Relaxed structures from a DFT study of interstitial H near the interface of Al2O3 on Al0.25Ga0.75N(0001)

They can include metastable forms and reference structures, such as a clean host or a free molecule. Learned potentials proposed many of the starting structures, and made any amorphous part.

A periodic cell (Al142Ga112H9N150O158, charge -1), relaxed in HSE06:
571
Lattice="11.037 11.47 0 -11.92 11.47 0 -0.3357 -0.4538 23.5157" pbc="T T T"
N -8.432 12.357 0.017
N 3.044 12.358 0.021
N 5.129 14.65 0.05
N 2.529 4.001 0.118
N -0.532 4.797 0.113
N -3.641 5.496 0.075
N 0.798 10.094 0.071
N -6.346 14.651 0.051
N 2.08 15.47 0.12
N -0.975 16.266 0.117
N -4.08 16.967 0.076
N 0.356 21.562 0.068
N 0.352 1.684 0.204
N 4.706 6.293 0.216
N -4.561 8.595 0.192
N 6.916 8.595 0.192
N -0.09 13.155 0.207
N -3.199 13.87 0.157
N 8.276 13.871 0.16
N 4.264 17.761 0.209
N 1.731 7.084 0.285
N -1.442 7.847 0.331
N -7.535 9.329 0.258
N 3.943 9.331 0.256
N -2.367 10.925 0.327
N 9.109 10.924 0.33
N -5.389 11.634 0.322
N 6.088 11.635 0.325
N 1.287 18.553 0.286
N -1.885 19.315 0.33
Al -6.751 12.931 0.729
Al 4.726 12.931 0.732
Ga -9.74 13.651 0.721
Ga 1.736 13.652 0.727
Ga -4.576 15.192 0.689
Ga 6.899 15.19 0.69
Ga -1.007 3.009 0.751
Ga 1.218 5.255 0.801
Ga -1.912 6.001 0.807
Ga -4.946 6.765 0.783
Ga -8.917 10.625 0.758
Ga 2.563 10.626 0.762
Ga -0.527 11.342 0.812
Ga -1.449 14.479 0.755
Ga -7.603 15.935 0.77
Ga 3.871 15.935 0.768
Ga 0.773 16.726 0.806
Ga -2.355 17.471 0.81
Ga -5.384 18.234 0.784
Al 3.039 19.044 0.85
Ga -0.969 22.811 0.808
Al 3.482 7.577 0.851
Ga 0.351 8.355 0.856
Ga -2.816 9.097 0.9
Ga 8.662 9.095 0.9
Al -5.819 9.837 0.863
Al 5.66 9.837 0.865
Al -3.641 12.191 0.882
Al 7.836 12.19 0.884
Ga -0.093 19.824 0.855
N -0.971 2.972 2.705
N 4.307 4.493 2.73
N -4.965 6.8 2.739
N 6.515 6.801 2.74
N 3.39 7.564 2.738
N -5.827 9.892 2.749
N -8.935 10.669 2.721
N 2.543 10.671 2.724
N -6.756 12.865 2.674
N 4.72 12.865 2.677
N -9.774 13.641 2.698
N 1.703 13.641 2.703
N -1.413 14.442 2.709
N -4.529 15.198 2.691
N 6.947 15.198 2.691
N 3.864 15.962 2.729
N 2.948 19.031 2.737
N 1.231 5.304 2.756
N -1.875 6.016 2.764
N 0.385 8.31 2.796
N -2.762 9.093 2.817
N 8.717 9.092 2.817
N 5.652 9.892 2.751
N -0.538 11.373 2.754
N 10.94 11.372 2.751
N -3.686 12.154 2.761
N 7.792 12.154 2.763
N 0.789 16.773 2.76
N -2.316 17.485 2.767
N -0.057 19.778 2.797
Ga 2.541 3.977 3.343
Ga -7.619 9.368 3.347
Ga 3.86 9.369 3.35
Al -5.425 11.655 3.338
Al 6.053 11.654 3.339
Al -8.485 12.402 3.334
Al 2.992 12.403 3.339
Ga -6.289 14.666 3.319
Ga 5.188 14.666 3.32
Ga 2.098 15.448 3.347
Ga 0.358 1.699 3.351
Ga -0.537 4.749 3.378
Ga -3.655 5.504 3.357
Ga 4.745 6.286 3.353
Al 1.674 7.046 3.374
Ga -1.418 7.808 3.383
Ga -4.533 8.58 3.405
Ga 6.945 8.58 3.407
Ga 0.801 10.118 3.4
Ga -2.323 10.892 3.395
Ga 9.156 10.89 3.393
Ga -0.085 13.17 3.357
Ga -3.194 13.948 3.355
Ga 8.285 13.948 3.352
Ga -0.979 16.219 3.384
Ga -4.096 16.974 3.359
Ga 4.302 17.754 3.353
Al 1.231 18.515 3.376
Ga -1.86 19.277 3.385
Ga 0.36 21.587 3.397
N -5.404 11.649 5.238
N 6.073 11.65 5.24
N -8.521 12.367 5.249
N 0.305 1.722 5.308
N -2.702 2.477 5.312
N 2.536 3.977 5.294
N -0.559 4.708 5.337
N -3.674 5.545 5.311
N -6.691 6.315 5.311
N 4.788 6.317 5.309
N 1.658 7.038 5.272
N -1.45 7.839 5.334
N -7.645 9.387 5.298
N 3.832 9.389 5.3
N -10.659 10.127 5.343
N 0.818 10.129 5.345
N -2.312 10.84 5.347
N 9.166 10.839 5.345
N 2.955 12.369 5.256
N -0.137 13.194 5.314
N -3.144 13.947 5.314
N -6.281 14.686 5.277
N 5.196 14.686 5.279
N 2.094 15.447 5.3
N -1.001 16.178 5.343
N -4.115 17.016 5.313
N 1.216 18.505 5.275
N -1.892 19.308 5.336
N -4.496 8.563 5.356
N 6.982 8.564 5.357
Ga 2.091 2.191 5.939
Al -0.98 2.959 5.943
Ga -4.07 3.734 5.916
Ga 4.313 4.509 5.888
Ga 1.216 5.256 5.945
Ga -1.88 6.027 5.92
Al -4.954 6.807 5.909
Al 6.524 6.807 5.912
Ga -8.057 7.582 5.914
Ga 3.423 7.583 5.915
Ga 0.342 8.328 5.938
Al -2.75 9.087 5.932
Al 8.728 9.086 5.934
Ga -5.852 9.871 5.912
Ga 5.626 9.869 5.914
Al -8.933 10.634 5.923
Al 2.544 10.633 5.926
Ga -3.642 12.152 5.926
Ga 7.839 12.151 5.923
Ga -6.75 12.901 5.896
Ga 4.727 12.9 5.899
Ga 1.646 13.664 5.948
Ga -4.512 15.206 5.92
Ga 3.87 15.977 5.891
Ga -2.324 17.497 5.928
Ga -0.101 19.798 5.938
Ga -0.095 -0.08 5.959
Ga -0.538 11.392 5.965
Al -1.424 14.43 5.95
Ga 0.772 16.724 5.954
N 4.261 4.501 7.825
N -4.95 6.809 7.797
N 6.529 6.811 7.798
N -2.73 9.101 7.827
N 8.747 9.101 7.83
N -8.915 10.609 7.822
N 2.561 10.61 7.826
N -6.764 12.919 7.842
N 4.712 12.918 7.849
N 3.822 15.966 7.832
N -0.062 -0.05 7.915
N 2.054 2.224 7.912
N -0.983 2.907 7.854
N -4.045 3.702 7.868
N 1.243 5.231 7.916
N -1.866 6.014 7.861
N -8.052 7.622 7.866
N 3.427 7.626 7.866
N 0.344 8.317 7.886
N -5.897 9.878 7.858
N 5.58 9.879 7.86
N -0.505 11.423 7.922
N -3.642 12.177 7.882
N 7.839 12.178 7.881
N 1.608 13.7 7.925
N -1.428 14.378 7.859
N -4.488 15.175 7.87
N 0.801 16.696 7.93
N -2.309 17.484 7.868
N -0.099 19.786 7.885
Ga -6.725 6.299 8.412
Ga 4.754 6.302 8.417
Ga -4.522 8.622 8.439
Ga 6.955 8.62 8.446
Ga -6.301 14.709 8.439
Ga 5.181 14.706 8.437
Al 0.328 1.689 8.538
Al -2.732 2.451 8.457
Al 2.561 3.97 8.463
Ga -0.575 4.721 8.501
Ga -3.642 5.525 8.466
Ga 1.677 7.053 8.509
Ga -1.425 7.796 8.505
Al -7.625 9.379 8.464
Al 3.852 9.38 8.469
Ga -10.673 10.096 8.533
Ga 0.802 10.097 8.538
Ga -2.29 10.889 8.503
Ga 9.192 10.888 8.5
Ga -5.427 11.668 8.505
Ga 6.056 11.664 8.498
Ga -8.521 12.395 8.512
Ga 2.948 12.395 8.509
Al -3.179 13.921 8.464
Al 2.123 15.442 8.482
Ga -1.025 16.188 8.517
Ga -4.088 16.997 8.48
Ga 1.232 18.524 8.508
Ga -1.868 19.264 8.51
Al -0.122 13.163 8.552
N -2.702 2.473 10.34
N -6.711 6.277 10.331
N 4.764 6.285 10.332
N -3.152 13.938 10.34
N 2.625 3.973 10.36
N -3.67 5.538 10.415
N -4.543 8.7 10.373
N 6.931 8.709 10.38
N -7.626 9.409 10.357
N 3.85 9.419 10.363
N -2.266 10.883 10.447
N 9.215 10.888 10.444
N 5.161 14.741 10.373
N -6.332 14.753 10.361
N 2.205 15.451 10.392
N -4.119 17.016 10.428
N 0.301 1.68 10.486
N -0.609 4.701 10.47
N 1.694 7.026 10.483
N -1.419 7.761 10.452
N -10.63 10.044 10.495
N 0.843 10.045 10.502
N -5.468 11.678 10.458
N 6.019 11.684 10.454
N -8.544 12.363 10.477
N 2.922 12.366 10.476
N -0.148 13.156 10.504
N -1.058 16.17 10.487
N 1.249 18.497 10.48
N -1.862 19.234 10.456
Ga -4.075 3.717 10.914
Ga 1.231 5.195 10.891
Ga -4.532 15.186 10.926
Ga 0.782 16.669 10.894
Al -1.018 2.933 11.035
Al 4.345 4.56 10.973
Ga -4.977 6.869 10.957
Ga 6.492 6.874 10.981
Ga -7.985 7.597 10.967
Ga 3.498 7.6 10.984
Ga -2.733 9.11 11.003
Ga 8.745 9.114 11.003
Al -5.89 9.913 10.988
Al 5.585 9.922 10.994
Ga 4.679 12.984 11.021
Al 3.939 16.03 10.982
Ga 2.087 2.224 11.052
Ga 0.34 8.252 11.145
Al -8.923 10.602 11.098
Al 2.548 10.603 11.103
Ga -3.651 12.161 11.061
Ga 7.839 12.16 11.055
Ga -6.785 13.004 11.06
Ga 1.634 13.701 11.07
Al -1.485 14.402 11.072
Ga -0.103 19.728 11.146
Ga -1.941 6.012 11.169
Ga -11.977 11.286 11.185
Ga -0.508 11.287 11.19
Ga -2.396 17.489 11.191
H -3.628 12.133 12.596
H 7.871 12.183 12.594
O 4.552 4.746 12.713
O 1.142 4.968 12.718
O -4.871 7.343 12.723
O 6.59 7.402 12.739
O -6.155 9.893 12.725
O 5.309 9.976 12.732
O -4.59 14.808 12.721
O 6.902 14.835 12.748
O 4.303 16.217 12.747
O 0.707 16.457 12.721
O -7.589 7.464 12.764
O 3.893 7.523 12.781
O -2.401 8.952 12.825
O 4.302 13.479 12.847
O -2.839 20.458 12.823
O -1.057 2.972 12.862
O -8.889 10.761 12.887
O 2.569 10.797 12.892
O -7.125 13.495 12.856
O -1.535 14.441 12.889
O 1.892 2.387 12.978
O -2.469 6.112 13.004
O 0.248 7.861 13.043
O -0.247 10.722 13
O 1.436 13.901 12.992
O -2.922 17.637 13.023
O -0.192 19.345 13.045
O -0.671 22.203 12.991
Al -3.317 7.643 13.557
Al 5.261 14.843 13.629
Al -3.768 19.164 13.567
Al -2.702 2.866 13.743
Al 0.549 3.521 13.653
Al -6.151 8.288 13.689
Al 5.307 8.374 13.707
Al -6.192 14.978 13.739
Al 0.042 15.031 13.664
Al 4.07 6.069 13.805
Al 0.871 6.359 13.782
Al -7.329 10.719 13.842
Al 4.14 10.825 13.848
Al -3.259 14.284 13.81
Al 3.568 17.499 13.79
Al 0.406 17.842 13.784
Al -0.891 9.171 13.95
Al -8.547 13.576 13.94
Al 2.885 13.636 13.981
Al -1.333 20.663 13.96
Al -10.321 11.142 14.186
Al 1.154 11.124 14.18
O -0.35 5.396 14.615
O 2.45 6.167 14.64
O -3.15 12.666 14.597
O 8.279 12.772 14.616
H -5.815 16.307 14.578
O -0.8 16.843 14.605
O 1.987 17.632 14.639
Al -2.125 5.715 14.79
O -4.498 8.555 14.758
O 6.994 8.641 14.759
O -6.344 11.784 14.839
O 5.152 11.906 14.832
O 3.726 14.991 14.846
Al -2.576 17.222 14.812
O -6.359 6.762 14.912
O 5.094 6.936 14.946
O -7.243 9.27 14.856
O 4.226 9.392 14.872
O -7.806 14.875 14.878
O -2.432 3.967 15.047
O -1.883 7.604 14.993
O -8.777 12.09 14.959
O 2.727 12.125 14.958
O -2.953 15.499 15.004
O -2.293 19.123 14.994
O 0.481 0.808 15.074
O 0.768 9.619 15.119
O -1.957 10.168 15.138
O 9.511 10.235 15.11
O 0.063 12.243 15.1
O -5.076 14.179 15.054
O 6.273 14.4 15.09
O 0.318 21.111 15.126
Al 9.762 11.949 15.249
Al -1.693 11.892 15.258
O 0.831 3.358 15.397
Al -4.823 12.451 15.433
O 0.398 14.818 15.392
O -3.937 5.855 15.532
Al 6.643 12.585 15.453
O -4.299 17.472 15.702
Al -3.432 9.514 15.843
Al 8.043 9.61 15.84
Al -4.957 7.232 16.008
Al 6.528 7.337 16.027
Al -4.521 15.652 16.049
Al -3.95 4.15 16.185
Al -0.102 4.753 16.327
Al -0.536 16.23 16.333
Al 2.38 6.346 16.407
O -4.17 10.968 16.435
O 7.31 11.07 16.419
Al -7.376 12.2 16.351
Al 4.117 12.229 16.362
Al 1.958 17.813 16.408
Al -7.436 9.019 16.55
Al 4.04 9.047 16.548
Al 0.572 1.941 16.567
Al 0.118 13.41 16.566
Al -7.596 15.288 16.572
Al 3.938 15.322 16.59
O -8.946 8.093 16.733
O 2.54 8.097 16.739
O -1.148 1.306 16.776
O -1.716 5.687 16.832
Al 1.002 9.087 16.771
O -1.59 12.759 16.775
O -2.1 17.191 16.835
Al 0.562 20.567 16.776
O 0.764 6.152 16.872
Al -1.822 7.461 16.921
O 0.358 17.597 16.878
Al -2.29 18.97 16.908
O -3.481 8.154 16.991
O 8.017 8.293 17.012
O -5.768 12.749 17.041
O 5.732 12.833 17.058
O 3.382 13.73 17.127
O -6.16 7.935 17.224
O -8.102 13.692 17.16
O -6.015 15.834 17.199
O 5.51 15.887 17.238
O 3.264 5.094 17.286
O 5.332 8.008 17.255
O -0.662 8.767 17.31
O -7.524 10.636 17.306
O 3.967 10.674 17.314
O 2.86 16.577 17.289
O -1.094 20.243 17.311
O -0.635 14.891 17.547
O -0.179 3.427 17.566
O -3.44 15.196 17.6
O -2.968 3.704 17.672
Al -4.749 11.733 17.94
Al 6.739 11.779 17.948
Al -2.334 13.872 17.919
Al -1.843 2.39 17.962
O -10.412 12.797 18.018
O 1.085 12.81 18.014
O -9.903 9.795 18.371
O 1.566 9.801 18.361
Al -2.854 16.7 18.509
Al -2.388 5.242 18.57
O -3.433 12.577 18.639
O 8.067 12.587 18.666
Al -8.64 13.693 18.833
Al 2.802 13.7 18.799
O -1.747 7.101 18.873
Al -6.41 7.579 18.947
O -2.208 18.617 18.875
Al 5.064 7.591 18.957
Al -1.187 9.225 18.976
Al -6.025 15.999 19.001
Al -1.647 20.667 18.979
O -5.572 10.685 19.1
O 5.912 10.72 19.098
Al -10.396 11.376 19.105
Al 1.088 11.384 19.103
Al 5.447 16.014 19.057
O 2.121 3.587 19.235
Al 2.935 5.22 19.236
O -2.787 10.017 19.224
Al -7.394 10.555 19.211
Al 4.092 10.576 19.22
O -0.63 10.939 19.181
O 1.658 15.068 19.217
Al 2.481 16.692 19.242
O -1.07 22.386 19.186
Al 0.294 3.36 19.345
O 4.659 5.917 19.28
O -7.736 8.719 19.281
O 3.74 8.738 19.29
O 8.691 10.035 19.259
Al -0.18 14.849 19.328
O 4.207 17.388 19.313
O 1.687 6.563 19.368
O 1.235 18.03 19.37
O -0.905 2.061 19.49
O -0.832 4.836 19.523
Al 1.944 8.368 19.533
O -8.519 11.982 19.486
O 2.955 11.996 19.48
O -1.385 13.554 19.464
O -7.122 14.664 19.539
O 4.338 14.663 19.531
O -1.296 16.323 19.49
Al 1.499 19.83 19.535
O -3.949 5.112 19.583
Al -2.073 11.883 19.556
Al 9.416 11.861 19.579
O -4.401 16.577 19.56
Al -0.18 6.574 19.702
Al -4.361 9.589 19.729
Al 7.11 9.606 19.73
Al -0.644 18.047 19.69
O -4.986 8.003 19.817
O 6.488 8.019 19.824
O 0.117 8.433 19.96
O -0.325 19.9 19.97
O -10.338 11.118 21.026
O 1.14 11.121 21.023
O 0.549 3.527 21.228
O 3.049 5.042 21.175
O -7.494 10.523 21.2
O 3.982 10.534 21.201
O -5.212 13.468 21.235
O 6.263 13.473 21.23
O 0.093 15.003 21.215
O 2.598 16.507 21.178
O -2.631 12.002 21.288
O 8.849 12.003 21.305
O -9.434 8.582 21.356
O 2.041 8.587 21.355
O -8.513 13.67 21.428
O 2.955 13.673 21.436
Al -6.696 14.332 21.414
Al 4.771 14.325 21.413
O 5.344 16.146 21.428
O -6.133 16.151 21.447
O -2.552 3.764 21.484
Al -3.896 5.04 21.518
O -0.665 6.292 21.466
O -4.239 9.665 21.5
O 7.223 9.677 21.506
Al -8.736 11.839 21.545
O -2.998 15.237 21.48
Al -4.342 16.514 21.498
O -1.118 17.755 21.459
O -3.465 6.838 21.614
O -6.658 7.553 21.61
O 4.814 7.554 21.605
O -1.456 9.198 21.632
Al 0.471 9.518 21.636
Al 2.737 11.846 21.551
O -3.914 18.309 21.61
O -1.905 20.663 21.638
Al 0.027 20.983 21.63
Al 2.244 3.556 21.745
Al -0.891 4.465 21.703
Al 1.787 15.026 21.747
Al -1.342 15.937 21.711
Al -4.859 7.987 21.762
Al 6.616 7.992 21.761
Al -3.595 13.51 21.776
Al 7.88 13.508 21.779
Al 4.465 5.81 21.866
Al -7.812 8.917 21.905
Al 3.665 8.922 21.902
Al 4.02 17.279 21.855
Al -1.856 7.46 22.019
Al -2.733 10.398 22.021
Al 8.739 10.393 22.024
Al -2.303 18.926 22.017
H 0.01 1.208 22.701
H -0.433 12.679 22.703
H 1.365 6.657 22.782
H -5.698 11.161 22.814
H 5.779 11.16 22.817
H 0.921 18.124 22.782
